Relaxed crystal structures

BiSn2Se3Br (P4/mmm), relaxed in r2SCAN+rVV10:
{"group": "P4/mmm", "cell": {"a": 5.936, "c": 5.828}, "sites": [["Bi", "1c", 0.5, 0.5, 0], ["Sn", "2e", 0, 0.5, 0.5], ["Se", "2f", 0, 0.5, 0], ["Se", "1d", 0.5, 0.5, 0.5], ["Br", "1b", 0, 0, 0.5]]}

Bi2Sn3Se6 (C2/m), relaxed in r2SCAN+rVV10:
{"group": "C2/m", "cell": {"a": 7.341, "b": 12.566, "c": 7.265, "beta": 108.7}, "sites": [["Bi", "4g", 0, 0.3391, 0], ["Sn", "2d", 0, 0.5, 0.5], ["Sn", "4h", 0, 0.1728, 0.5], ["Se", "4i", 0.7392, 0, 0.2362], ["Se", "8j", 0.2584, 0.1705, 0.2562]]}

Bi2Sn3Se6 (C2/m), relaxed in r2SCAN+rVV10:
{"group": "C2/m", "cell": {"a": 7.26, "b": 12.631, "c": 7.251, "beta": 109.54}, "sites": [["Sn", "4g", 0, 0.3343, 0], ["Sn", "2d", 0, 0.5, 0.5], ["Bi", "4h", 0, 0.166, 0.5], ["Se", "4i", 0.7522, 0, 0.249], ["Se", "8j", 0.2506, 0.1702, 0.2502]]}

Bi2SnSe4 (C2/m), relaxed in r2SCAN+rVV10:
{"group": "C2/m", "cell": {"a": 13.936, "b": 4.171, "c": 7.242, "beta": 99.97}, "sites": [["Sn", "2d", 0, 0.5, 0.5], ["Bi", "4i", 0.2406, 0, 0.751], ["Se", "4i", 0.1253, 0, 0.3773], ["Se", "4i", 0.3756, 0, 0.1258]]}

BiSn2Se3Br (Cm), relaxed in r2SCAN+rVV10:
{"group": "Cm", "cell": {"a": 13.957, "b": 4.184, "c": 7.497, "beta": 98.84}, "sites": [["Bi", "2a", 0.5, 0, 0.503], ["Sn", "2a", 0.2282, 0, 0.7404], ["Sn", "2a", 0.7537, 0, 0.251], ["Se", "2a", 0.1343, 0, 0.3774], ["Se", "2a", 0.8739, 0, 0.5871], ["Se", "2a", 0.611, 0, 0.8416], ["Br", "2a", 0.3882, 0, 0.1166]]}

Bi2Sn3Se6 (C2/m), relaxed in r2SCAN+rVV10:
{"group": "C2/m", "cell": {"a": 22.042, "b": 4.174, "c": 7.353, "beta": 110.26}, "sites": [["Sn", "2d", 0, 0.5, 0.5], ["Sn", "4i", 0.1562, 0, 0.8281], ["Bi", "4i", 0.3357, 0, 0.6765], ["Se", "4i", 0.0811, 0, 0.4196], ["Se", "4i", 0.2464, 0, 0.2625], ["Se", "4i", 0.4167, 0, 0.0893]]}

Bi2Sn2Se5 (C2/m), relaxed in r2SCAN+rVV10:
{"group": "C2/m", "cell": {"a": 14.104, "b": 4.193, "c": 10.135, "beta": 118.23}, "sites": [["Bi", "4i", 0.8051, 0, 0.1886], ["Sn", "4i", 0.3929, 0, 0.5965], ["Se", "4i", 0.2124, 0, 0.3103], ["Se", "4i", 0.6064, 0, 0.9165], ["Se", "2c", 0, 0, 0.5]]}

Bi2Sn2Se5 (C2/m), relaxed in r2SCAN+rVV10:
{"group": "C2/m", "cell": {"a": 14.132, "b": 4.153, "c": 10.69, "beta": 121.51}, "sites": [["Sn", "4i", 0.804, 0, 0.1891], ["Bi", "4i", 0.3963, 0, 0.6035], ["Se", "4i", 0.1916, 0, 0.3038], ["Se", "4i", 0.6024, 0, 0.8881], ["Se", "2c", 0, 0, 0.5]]}

BiSn3Se4Br (Cm), relaxed in r2SCAN+rVV10:
{"group": "Cm", "cell": {"a": 14.061, "b": 4.186, "c": 10.545, "beta": 120.21}, "sites": [["Bi", "2a", 0.398, 0, 0.602], ["Sn", "2a", 0.6072, 0, 0.4044], ["Sn", "2a", 0.7912, 0, 0.2007], ["Sn", "2a", 0.1907, 0, 0.8039], ["Se", "2a", 0.2025, 0, 0.2973], ["Se", "2a", 0.8016, 0, 0.6851], ["Se", "2a", 0.5996, 0, 0.8862], ["Se", "2a", 0.9972, 0, 0.488], ["Br", "2a", 0.3989, 0, 0.0866]]}

Bi2Se3 (R-3m), relaxed in PBEsol:
{"group": "R-3m", "cell": {"a": 4.129, "c": 28.721}, "sites": [["Bi", "6c", 0, 0, 0.4], ["Se", "3a", 0, 0, 0], ["Se", "6c", 0, 0, 0.2121]]}
